Relaxed structures from a DFT study of Si on Ru's site at the basal ⟨a⟩ edge dislocation in Ru (P63/mmc)

They can include metastable forms and reference structures, such as a clean host or a free molecule. Learned potentials proposed many of the starting structures, and made any amorphous part.

The defect in the dipole's cell (Ru743Si), relaxed in PBEsol with the first 504 atoms held:
744
Lattice="41.8698 0 0 0.0729 25.5336 2.3305 0 0 9.3219" pbc="T T T"
Ru 9.901 5.577 0.554
Ru 4.471 1.298 0.74
Ru 15.733 1.311 0.733
Ru 7.262 1.406 0.698
Ru 10.095 1.443 0.69
Ru 12.938 1.419 0.696
Ru 4.173 5.471 0.749
Ru 16.022 5.474 0.738
Ru 7.103 5.578 0.681
Ru 13.245 5.621 0.669
Ru 35.215 0.752 0.82
Ru 37.989 0.869 0.803
Ru 40.768 1.008 0.784
Ru 1.676 1.15 0.764
Ru 18.534 1.159 0.763
Ru 29.698 4.915 0.788
Ru 32.416 4.92 0.789
Ru 26.981 4.971 0.786
Ru 35.134 4.976 0.785
Ru 24.264 5.072 0.781
Ru 37.849 5.077 0.781
Ru 21.541 5.201 0.775
Ru 40.57 5.202 0.775
Ru 1.43 5.335 0.768
Ru 18.815 5.339 0.767
Ru 8.628 3.496 1.405
Ru 11.547 3.532 1.365
Ru 0.19 3.17 1.537
Ru 20.036 3.173 1.536
Ru 2.963 3.311 1.514
Ru 17.249 3.324 1.504
Ru 5.788 3.47 1.456
Ru 14.428 3.473 1.461
Ru 31.063 7.032 1.546
Ru 25.691 7.139 1.548
Ru 28.376 7.061 1.546
Ru 33.751 7.065 1.547
Ru 36.436 7.144 1.549
Ru 36.339 11.405 1.531
Ru 38.963 11.541 1.546
Ru 38.817 15.85 1.534
Ru 28.304 2.821 1.577
Ru 31.051 2.791 1.58
Ru 33.801 2.825 1.576
Ru 25.554 2.906 1.566
Ru 36.548 2.911 1.566
Ru 22.799 3.031 1.552
Ru 39.3 3.033 1.553
Ru 23.013 7.254 1.551
Ru 39.115 7.257 1.551
Ru 20.35 7.39 1.56
Ru 41.782 7.389 1.557
Ru 2.553 7.53 1.575
Ru 17.712 7.539 1.58
Ru 5.15 7.698 1.622
Ru 15.136 7.723 1.636
Ru 41.578 11.687 1.561
Ru 2.316 11.837 1.58
Ru 17.971 11.848 1.583
Ru 4.92 11.984 1.602
Ru 15.368 11.998 1.605
Ru 7.533 12.089 1.621
Ru 10.146 12.115 1.636
Ru 12.755 12.094 1.623
Ru 41.43 16 1.55
Ru 2.19 16.139 1.56
Ru 4.835 16.262 1.568
Ru 7.493 16.35 1.574
Ru 15.468 16.273 1.569
Ru 10.153 16.38 1.577
Ru 12.812 16.356 1.575
Ru 7.663 7.888 1.708
Ru 12.62 7.874 1.74
Ru 10.159 7.818 1.769
Ru 11.422 5.6 2.842
Ru 8.68 5.588 2.918
Ru 8.665 1.425 3.028
Ru 11.523 1.447 3.008
Ru 14.332 1.374 3.049
Ru 5.598 5.536 3.048
Ru 36.601 0.806 3.144
Ru 39.378 0.937 3.123
Ru 0.287 1.079 3.105
Ru 19.927 1.083 3.104
Ru 3.072 1.224 3.084
Ru 17.135 1.235 3.081
Ru 5.876 1.366 3.051
Ru 28.34 4.937 3.118
Ru 31.057 4.91 3.119
Ru 33.775 4.941 3.117
Ru 25.622 5.018 3.114
Ru 36.492 5.023 3.114
Ru 22.904 5.135 3.109
Ru 39.209 5.138 3.109
Ru 0.062 5.268 3.103
Ru 20.179 5.269 3.102
Ru 2.804 5.402 3.094
Ru 17.424 5.408 3.087
Ru 14.637 5.551 3.055
Ru 33.728 9.185 3.083
Ru 36.386 9.271 3.089
Ru 39.031 9.393 3.096
Ru 20.483 9.535 3.108
Ru 41.662 9.532 3.106
Ru 2.405 9.682 3.123
Ru 17.877 9.694 3.126
Ru 38.906 13.695 3.076
Ru 41.514 13.845 3.095
Ru 2.259 13.991 3.11
Ru 4.883 14.128 3.126
Ru 15.413 14.139 3.127
Ru 7.516 14.218 3.138
Ru 12.781 14.225 3.141
Ru 10.149 14.255 3.145
Ru 38.666 18.003 3.083
Ru 41.309 18.143 3.099
Ru 2.106 18.274 3.105
Ru 4.784 18.389 3.108
Ru 15.529 18.399 3.109
Ru 7.47 18.469 3.11
Ru 10.157 18.503 3.111
Ru 12.845 18.476 3.11
Ru 38.25 22.219 3.148
Ru 41.029 22.362 3.119
Ru 1.918 22.499 3.104
Ru 4.67 22.621 3.091
Ru 15.664 22.633 3.09
Ru 7.418 22.709 3.08
Ru 10.166 22.745 3.076
Ru 12.916 22.717 3.08
Ru 33.83 0.711 3.159
Ru 4.992 9.849 3.151
Ru 15.295 9.866 3.158
Ru 7.577 9.971 3.202
Ru 10.145 9.992 3.228
Ru 12.716 9.982 3.209
Ru 10.095 3.496 3.707
Ru 12.965 3.523 3.729
Ru 4.374 3.387 3.818
Ru 15.847 3.402 3.819
Ru 7.219 3.535 3.766
Ru 6.004 24.78 3.836
Ru 14.339 24.794 3.835
Ru 8.776 24.852 3.818
Ru 11.563 24.857 3.816
Ru 29.679 2.797 3.911
Ru 32.426 2.8 3.909
Ru 26.929 2.857 3.902
Ru 35.174 2.863 3.902
Ru 24.178 2.965 3.89
Ru 37.924 2.969 3.89
Ru 21.42 3.101 3.875
Ru 40.679 3.101 3.876
Ru 1.574 3.241 3.858
Ru 18.645 3.248 3.851
Ru 29.719 7.038 3.877
Ru 32.407 7.041 3.877
Ru 27.032 7.095 3.877
Ru 35.094 7.098 3.878
Ru 24.351 7.192 3.88
Ru 37.776 7.198 3.88
Ru 21.679 7.32 3.885
Ru 40.451 7.322 3.884
Ru 1.236 7.458 3.894
Ru 19.028 7.463 3.896
Ru 3.858 7.61 3.922
Ru 16.419 7.627 3.931
Ru 37.652 11.47 3.869
Ru 40.271 11.614 3.884
Ru 1.012 11.762 3.901
Ru 3.618 11.914 3.922
Ru 16.671 11.926 3.925
Ru 6.225 12.043 3.942
Ru 14.065 12.057 3.946
Ru 40.121 15.926 3.873
Ru 0.873 16.07 3.886
Ru 3.511 16.205 3.895
Ru 6.163 16.311 3.901
Ru 14.141 16.321 3.902
Ru 8.823 16.374 3.906
Ru 11.482 16.376 3.906
Ru 39.795 20.197 3.889
Ru 0.649 20.329 3.881
Ru 3.369 20.455 3.876
Ru 16.955 20.466 3.876
Ru 6.086 20.557 3.871
Ru 8.803 20.618 3.868
Ru 11.521 20.618 3.868
Ru 14.239 20.567 3.871
Ru 36.747 24.236 3.919
Ru 39.541 24.381 3.892
Ru 0.451 24.524 3.873
Ru 3.228 24.663 3.855
Ru 17.116 24.674 3.852
Ru 6.408 7.809 3.983
Ru 13.884 7.835 4.021
Ru 8.841 12.116 3.961
Ru 11.449 12.112 3.962
Ru 8.9 7.882 4.086
Ru 11.399 7.853 4.086
Ru 10.269 5.571 5.209
Ru 13.051 5.58 5.301
Ru 40.768 1.008 5.445
Ru 1.677 1.151 5.426
Ru 18.533 1.158 5.423
Ru 4.471 1.296 5.399
Ru 15.732 1.314 5.398
Ru 7.263 1.408 5.362
Ru 10.099 1.441 5.35
Ru 12.938 1.415 5.354
Ru 29.699 4.918 5.45
Ru 32.417 4.917 5.449
Ru 26.981 4.971 5.446
Ru 35.133 4.976 5.447
Ru 24.264 5.072 5.442
Ru 37.85 5.078 5.442
Ru 21.542 5.2 5.436
Ru 40.57 5.203 5.437
Ru 1.424 5.335 5.429
Ru 18.805 5.34 5.428
Ru 4.2 5.466 5.408
Ru 16.055 5.485 5.403
Ru 6.974 5.611 5.356
Ru 35.058 9.222 5.416
Ru 37.711 9.328 5.423
Ru 40.349 9.462 5.431
Ru 1.101 9.605 5.444
Ru 19.177 9.613 5.447
Ru 37.604 13.618 5.395
Ru 40.21 13.77 5.416
Ru 0.951 13.918 5.433
Ru 3.57 14.062 5.449
Ru 39.986 18.074 5.423
Ru 0.77 18.21 5.434
Ru 3.444 18.335 5.437
Ru 6.126 18.435 5.439
Ru 14.188 18.442 5.44
Ru 8.813 18.493 5.441
Ru 11.502 18.498 5.441
Ru 0.54 22.431 5.442
Ru 3.295 22.563 5.428
Ru 17.041 22.574 5.428
Ru 6.044 22.671 5.416
Ru 8.793 22.734 5.408
Ru 11.54 22.739 5.406
Ru 14.29 22.681 5.415
Ru 35.215 0.753 5.481
Ru 37.99 0.869 5.463
Ru 3.703 9.761 5.466
Ru 16.585 9.782 5.469
Ru 6.28 9.925 5.505
Ru 14.003 9.938 5.516
Ru 16.725 14.076 5.45
Ru 6.198 14.183 5.463
Ru 8.833 14.246 5.474
Ru 14.098 14.19 5.466
Ru 11.465 14.251 5.474
Ru 39.644 22.291 5.46
Ru 8.864 9.995 5.552
Ru 11.425 9.997 5.553
Ru 8.654 3.524 6.037
Ru 5.778 3.46 6.131
Ru 11.563 3.492 6.06
Ru 14.411 3.491 6.104
Ru 10.173 24.868 6.145
Ru 28.303 2.821 6.237
Ru 31.052 2.791 6.241
Ru 33.8 2.825 6.238
Ru 25.555 2.905 6.227
Ru 36.549 2.911 6.227
Ru 22.8 3.03 6.213
Ru 39.301 3.033 6.214
Ru 0.189 3.17 6.199
Ru 20.034 3.174 6.195
Ru 2.968 3.313 6.171
Ru 17.253 3.323 6.17
Ru 31.063 7.032 6.207
Ru 25.691 7.139 6.209
Ru 28.375 7.061 6.207
Ru 33.75 7.065 6.208
Ru 36.436 7.144 6.209
Ru 23.013 7.254 6.212
Ru 39.115 7.258 6.212
Ru 20.35 7.39 6.219
Ru 41.782 7.389 6.219
Ru 2.556 7.528 6.234
Ru 17.717 7.541 6.242
Ru 36.338 11.404 6.192
Ru 38.963 11.541 6.207
Ru 41.578 11.687 6.222
Ru 2.316 11.837 6.241
Ru 17.971 11.849 6.244
Ru 38.818 15.85 6.194
Ru 41.43 15.999 6.211
Ru 2.19 16.139 6.221
Ru 4.835 16.262 6.229
Ru 7.493 16.349 6.235
Ru 15.468 16.273 6.23
Ru 10.152 16.38 6.238
Ru 12.812 16.356 6.235
Ru 38.414 20.13 6.224
Ru 41.158 20.264 6.215
Ru 2.01 20.394 6.209
Ru 4.727 20.509 6.204
Ru 15.597 20.52 6.204
Ru 7.445 20.594 6.2
Ru 10.162 20.626 6.198
Ru 12.879 20.6 6.2
Ru 38.146 24.308 6.234
Ru 40.931 24.453 6.213
Ru 1.84 24.595 6.194
Ru 18.507 24.604 6.193
Ru 4.617 24.726 6.174
Ru 15.727 24.736 6.174
Ru 7.388 24.823 6.159
Ru 12.949 24.831 6.153
Ru 5.148 7.696 6.282
Ru 15.139 7.734 6.302
Ru 4.92 11.984 6.263
Ru 15.369 11.998 6.266
Ru 7.533 12.088 6.28
Ru 10.145 12.115 6.297
Ru 12.755 12.094 6.286
Ru 10.139 7.82 6.431
Ru 7.669 7.877 6.381
Ru 12.633 7.89 6.387
Ru 8.727 5.606 7.514
Ru 11.46 5.591 7.553
Ru 3.073 1.223 7.745
Ru 17.135 1.237 7.741
Ru 5.872 1.363 7.715
Ru 8.673 1.441 7.674
Ru 11.529 1.432 7.689
Ru 14.325 1.382 7.705
Ru 5.578 5.539 7.727
Ru 14.614 5.551 7.693
Ru 33.728 9.184 7.744
Ru 38.906 13.695 7.737
Ru 38.669 18.001 7.742
Ru 7.418 22.709 7.742
Ru 10.167 22.744 7.737
Ru 12.915 22.716 7.74
Ru 33.826 0.711 7.824
Ru 36.601 0.808 7.803
Ru 39.378 0.937 7.785
Ru 0.286 1.079 7.766
Ru 19.926 1.083 7.765
Ru 28.34 4.937 7.779
Ru 31.057 4.91 7.78
Ru 33.775 4.941 7.779
Ru 25.622 5.018 7.775
Ru 36.492 5.023 7.775
Ru 22.904 5.135 7.77
Ru 39.209 5.138 7.77
Ru 0.06 5.268 7.764
Ru 20.178 5.269 7.763
Ru 2.807 5.401 7.752
Ru 17.427 5.41 7.752
Ru 36.386 9.271 7.75
Ru 39.031 9.393 7.757
Ru 20.483 9.535 7.768
Ru 41.662 9.532 7.768
Ru 2.405 9.682 7.783
Ru 17.878 9.694 7.788
Ru 4.992 9.846 7.812
Ru 15.296 9.871 7.82
Ru 41.515 13.844 7.756
Ru 2.259 13.991 7.771
Ru 4.883 14.127 7.786
Ru 15.413 14.14 7.789
Ru 7.516 14.219 7.8
Ru 12.781 14.225 7.801
Ru 10.149 14.255 7.806
Ru 41.309 18.143 7.761
Ru 2.105 18.275 7.767
Ru 4.785 18.389 7.769
Ru 15.53 18.399 7.77
Ru 7.469 18.47 7.771
Ru 10.158 18.503 7.772
Ru 12.845 18.476 7.771
Ru 38.255 22.221 7.804
Ru 41.028 22.362 7.781
Ru 1.919 22.499 7.765
Ru 4.671 22.622 7.751
Ru 15.664 22.633 7.752
Ru 7.572 9.978 7.861
Ru 10.147 9.992 7.889
Ru 12.711 9.979 7.872
Ru 7.233 3.523 8.403
Ru 10.09 3.501 8.373
Ru 12.978 3.547 8.415
Ru 21.419 3.101 8.536
Ru 40.678 3.101 8.538
Ru 1.576 3.241 8.517
Ru 18.647 3.249 8.515
Ru 4.365 3.387 8.488
Ru 15.836 3.402 8.469
Ru 29.719 7.039 8.538
Ru 32.407 7.04 8.538
Ru 27.032 7.094 8.539
Ru 35.094 7.1 8.539
Ru 24.351 7.193 8.541
Ru 37.776 7.197 8.541
Ru 21.679 7.32 8.545
Ru 40.451 7.322 8.545
Ru 37.652 11.469 8.53
Ru 40.271 11.614 8.545
Ru 40.12 15.926 8.534
Ru 0.873 16.071 8.547
Ru 39.789 20.197 8.549
Ru 0.649 20.33 8.542
Ru 3.37 20.455 8.537
Ru 16.956 20.466 8.537
Ru 6.086 20.557 8.532
Ru 8.803 20.615 8.529
Ru 11.521 20.622 8.529
Ru 14.238 20.566 8.532
Ru 0.45 24.524 8.534
Ru 3.229 24.663 8.515
Ru 17.116 24.675 8.513
Ru 6.003 24.781 8.498
Ru 8.778 24.85 8.479
Ru 14.338 24.793 8.495
Ru 11.565 24.858 8.479
Ru 29.678 2.797 8.571
Ru 32.425 2.8 8.572
Ru 26.929 2.857 8.563
Ru 35.175 2.863 8.563
Ru 24.178 2.964 8.551
Ru 37.923 2.969 8.551
Ru 1.237 7.458 8.554
Ru 19.03 7.463 8.559
Ru 3.858 7.607 8.583
Ru 16.42 7.631 8.595
Ru 1.012 11.762 8.562
Ru 3.618 11.912 8.583
Ru 16.671 11.928 8.587
Ru 6.224 12.047 8.604
Ru 8.841 12.112 8.62
Ru 11.449 12.118 8.625
Ru 14.064 12.053 8.607
Ru 3.511 16.204 8.556
Ru 6.163 16.312 8.562
Ru 14.141 16.32 8.564
Ru 8.823 16.373 8.567
Ru 11.483 16.377 8.567
Ru 36.747 24.234 8.578
Ru 39.541 24.382 8.554
Ru 6.411 7.811 8.66
Ru 13.888 7.837 8.66
Ru 8.905 7.877 8.739
Ru 11.405 7.865 8.753
Ru 35.058 9.221 10.077
Ru 37.71 9.328 10.084
Ru 40.349 9.461 10.092
Ru 1.102 9.605 10.105
Ru 19.177 9.613 10.107
Ru 3.701 9.763 10.126
Ru 16.581 9.779 10.133
Ru 37.604 13.62 10.057
Ru 40.21 13.77 10.077
Ru 0.951 13.918 10.094
Ru 3.57 14.063 10.11
Ru 16.725 14.075 10.112
Ru 6.198 14.181 10.124
Ru 8.833 14.248 10.134
Ru 11.465 14.249 10.136
Ru 14.098 14.192 10.126
Ru 39.985 18.074 10.086
Ru 0.77 18.21 10.094
Ru 3.444 18.335 10.098
Ru 6.126 18.434 10.101
Ru 14.188 18.444 10.101
Ru 8.813 18.495 10.102
Ru 11.502 18.497 10.102
Ru 39.642 22.291 10.123
Ru 0.54 22.431 10.102
Ru 3.295 22.563 10.089
Ru 17.041 22.575 10.089
Ru 6.044 22.671 10.077
Ru 8.793 22.735 10.068
Ru 11.541 22.739 10.069
Ru 14.289 22.68 10.076
Ru 6.283 9.923 10.167
Ru 14.004 9.938 10.177
Ru 8.863 10.001 10.21
Ru 11.424 9.991 10.218
Ru 4.617 24.724 10.837
Ru 15.725 24.739 10.833
Ru 7.392 24.823 10.816
Ru 12.953 24.833 10.817
Ru 10.167 24.869 10.807
Ru 38.411 20.131 10.888
Ru 41.159 20.264 10.876
Ru 2.01 20.394 10.87
Ru 4.728 20.509 10.865
Ru 15.597 20.52 10.865
Ru 7.445 20.593 10.861
Ru 10.162 20.626 10.859
Ru 12.88 20.6 10.861
Ru 38.145 24.309 10.896
Ru 40.932 24.453 10.874
Ru 1.84 24.595 10.855
Ru 18.506 24.604 10.854
Ru 26.882 0.743 0.823
Ru 29.654 0.676 0.839
Ru 32.441 0.686 0.838
Ru 24.104 0.861 0.805
Ru 21.322 1.007 0.785
Ru 28.492 15.535 1.435
Ru 28.438 11.304 1.514
Ru 31.072 11.281 1.509
Ru 33.705 11.316 1.516
Ru 25.807 11.394 1.528
Ru 23.184 11.531 1.546
Ru 25.93 15.643 1.504
Ru 33.636 15.561 1.452
Ru 36.222 15.689 1.501
Ru 23.351 15.845 1.532
Ru 20.575 11.69 1.563
Ru 20.741 16.006 1.553
Ru 18.114 16.15 1.562
Ru 28.532 17.679 2.894
Ru 31.049 17.714 2.858
Ru 33.535 17.66 2.934
Ru 28.462 13.436 3.028
Ru 31.07 13.425 3.013
Ru 33.683 13.45 3.033
Ru 36.063 17.838 3.032
Ru 25.493 0.799 3.144
Ru 22.714 0.934 3.126
Ru 28.408 9.179 3.081
Ru 31.069 9.155 3.078
Ru 25.753 9.259 3.088
Ru 23.108 9.387 3.096
Ru 25.849 13.52 3.057
Ru 36.299 13.551 3.053
Ru 23.248 13.687 3.074
Ru 20.645 13.848 3.096
Ru 18.035 14.001 3.112
Ru 26.037 17.775 3.086
Ru 23.497 17.993 3.085
Ru 20.871 18.148 3.106
Ru 18.211 18.285 3.108
Ru 21.191 22.363 3.126
Ru 18.421 22.508 3.106
Ru 28.272 0.704 3.165
Ru 31.047 0.669 3.173
Ru 26.821 22.032 3.214
Ru 35.442 22.075 3.186
Ru 23.973 22.211 3.151
Ru 29.671 22.05 3.263
Ru 32.571 22.011 3.276
Ru 29.784 15.551 3.747
Ru 29.756 11.284 3.841
Ru 32.386 11.291 3.84
Ru 27.122 11.352 3.849
Ru 32.346 15.545 3.756
Ru 27.213 15.592 3.798
Ru 34.934 15.611 3.808
Ru 37.515 15.773 3.849
Ru 35.022 11.352 3.853
Ru 24.492 11.457 3.871
Ru 21.879 11.612 3.885
Ru 19.272 11.769 3.904
Ru 24.626 15.746 3.857
Ru 22.042 15.923 3.877
Ru 19.427 16.078 3.889
Ru 16.792 16.216 3.896
Ru 25.169 20.054 3.922
Ru 37.019 20.065 3.908
Ru 22.421 20.198 3.896
Ru 19.681 20.339 3.885
Ru 25.494 24.22 3.923
Ru 22.69 24.376 3.898
Ru 19.902 24.528 3.873
Ru 34.24 19.926 3.96
Ru 28.21 19.966 4.048
Ru 28.282 24.116 3.967
Ru 31.127 24.098 3.967
Ru 33.957 24.127 3.954
Ru 30.98 19.964 4.103
Ru 29.79 17.691 5.209
Ru 32.303 17.655 5.217
Ru 29.77 13.427 5.345
Ru 27.327 17.693 5.292
Ru 34.8 17.729 5.326
Ru 21.321 1.008 5.446
Ru 27.08 9.215 5.414
Ru 29.738 9.161 5.41
Ru 32.398 9.162 5.411
Ru 24.429 9.323 5.422
Ru 21.794 9.46 5.432
Ru 32.376 13.421 5.351
Ru 27.153 13.479 5.37
Ru 34.994 13.493 5.373
Ru 24.548 13.61 5.397
Ru 21.948 13.769 5.418
Ru 19.341 13.926 5.436
Ru 24.814 17.905 5.385
Ru 37.359 17.922 5.394
Ru 22.196 18.075 5.431
Ru 19.545 18.219 5.436
Ru 16.871 18.346 5.44
Ru 19.802 22.438 5.445
Ru 26.881 0.742 5.484
Ru 29.656 0.679 5.502
Ru 32.442 0.684 5.5
Ru 24.107 0.862 5.467
Ru 34.009 22.003 5.55
Ru 25.384 22.132 5.506
Ru 36.846 22.145 5.499
Ru 22.581 22.288 5.473
Ru 28.263 22.018 5.598
Ru 31.141 22.044 5.604
Ru 28.502 15.548 6.097
Ru 31.069 15.546 6.081
Ru 33.637 15.565 6.108
Ru 28.441 11.312 6.171
Ru 31.071 11.283 6.169
Ru 33.705 11.318 6.177
Ru 25.807 11.395 6.19
Ru 23.185 11.536 6.207
Ru 20.575 11.691 6.225
Ru 25.925 15.664 6.167
Ru 36.225 15.686 6.164
Ru 23.346 15.843 6.202
Ru 20.739 16.004 6.214
Ru 18.112 16.15 6.224
Ru 23.807 20.126 6.241
Ru 21.045 20.268 6.221
Ru 18.319 20.404 6.211
Ru 24.089 24.299 6.241
Ru 21.294 24.454 6.215
Ru 26.594 19.983 6.27
Ru 35.625 19.996 6.267
Ru 29.705 24.088 6.312
Ru 32.558 24.112 6.29
Ru 26.89 24.164 6.272
Ru 35.346 24.169 6.267
Ru 32.568 19.949 6.391
Ru 29.849 19.937 6.471
Ru 28.625 17.672 7.505
Ru 31.064 17.727 7.54
Ru 33.555 17.647 7.606
Ru 28.41 9.178 7.742
Ru 31.067 9.158 7.74
Ru 25.752 9.264 7.749
Ru 28.467 13.431 7.69
Ru 31.071 13.425 7.678
Ru 33.686 13.447 7.693
Ru 25.854 13.539 7.715
Ru 36.299 13.55 7.714
Ru 23.253 13.69 7.739
Ru 26.104 17.824 7.7
Ru 36.066 17.835 7.697
Ru 28.267 0.7 7.824
Ru 31.052 0.667 7.832
Ru 25.495 0.796 7.809
Ru 22.715 0.932 7.786
Ru 23.11 9.388 7.758
Ru 20.647 13.849 7.758
Ru 18.035 14.002 7.774
Ru 23.52 17.999 7.76
Ru 20.877 18.148 7.763
Ru 18.211 18.285 7.77
Ru 23.98 22.207 7.823
Ru 21.188 22.364 7.785
Ru 18.421 22.507 7.768
Ru 32.597 22.04 7.91
Ru 26.807 22.062 7.862
Ru 35.433 22.064 7.86
Ru 29.669 21.99 7.959
Ru 32.352 15.534 8.424
Ru 29.79 15.551 8.41
Ru 27.123 11.345 8.51
Ru 29.756 11.296 8.498
Ru 32.387 11.29 8.503
Ru 35.022 11.354 8.514
Ru 24.496 11.47 8.528
Ru 21.88 11.613 8.546
Ru 27.224 15.593 8.47
Ru 34.932 15.613 8.471
Ru 24.648 15.763 8.514
Ru 37.517 15.771 8.512
Ru 22.05 15.926 8.537
Ru 19.684 20.337 8.546
Ru 19.902 24.529 8.535
Ru 19.273 11.77 8.564
Ru 19.431 16.078 8.55
Ru 16.793 16.217 8.558
Ru 27.972 19.874 8.648
Ru 34.116 19.959 8.632
Ru 25.212 20.059 8.59
Ru 37.047 20.06 8.568
Ru 22.411 20.199 8.556
Ru 28.286 24.118 8.624
Ru 31.123 24.087 8.628
Ru 33.959 24.131 8.619
Ru 25.492 24.216 8.592
Ru 22.69 24.376 8.557
Ru 31.325 19.962 8.757
Si 27.3 17.728 9.946
Ru 29.74 17.701 9.856
Ru 32.274 17.656 9.886
Ru 29.768 13.412 10.01
Ru 32.375 13.425 10.016
Ru 27.154 13.487 10.031
Ru 34.994 13.489 10.034
Ru 34.789 17.73 9.977
Ru 27.079 9.228 10.074
Ru 29.738 9.159 10.07
Ru 32.398 9.163 10.072
Ru 24.428 9.32 10.081
Ru 21.793 9.46 10.093
Ru 24.547 13.603 10.056
Ru 21.948 13.769 10.077
Ru 19.342 13.927 10.096
Ru 24.853 17.915 10.059
Ru 37.358 17.925 10.055
Ru 22.212 18.076 10.083
Ru 19.55 18.219 10.098
Ru 16.87 18.346 10.101
Ru 22.577 22.287 10.129
Ru 19.806 22.437 10.108
Ru 28.249 21.979 10.224
Ru 33.994 22.015 10.232
Ru 25.409 22.123 10.184
Ru 36.853 22.145 10.152
Ru 31.144 22.032 10.267
Ru 31.051 15.556 10.735
Ru 35.634 19.995 10.911
Ru 23.804 20.125 10.896
Ru 21.051 20.266 10.882
Ru 18.319 20.404 10.871
Ru 29.694 24.099 10.95
Ru 26.903 24.152 10.938
Ru 35.348 24.172 10.925
Ru 24.09 24.295 10.899
Ru 21.296 24.454 10.877
Ru 26.675 19.934 10.972
Ru 32.55 24.096 10.964
Ru 29.774 19.949 11.096
Ru 32.548 19.93 11.105
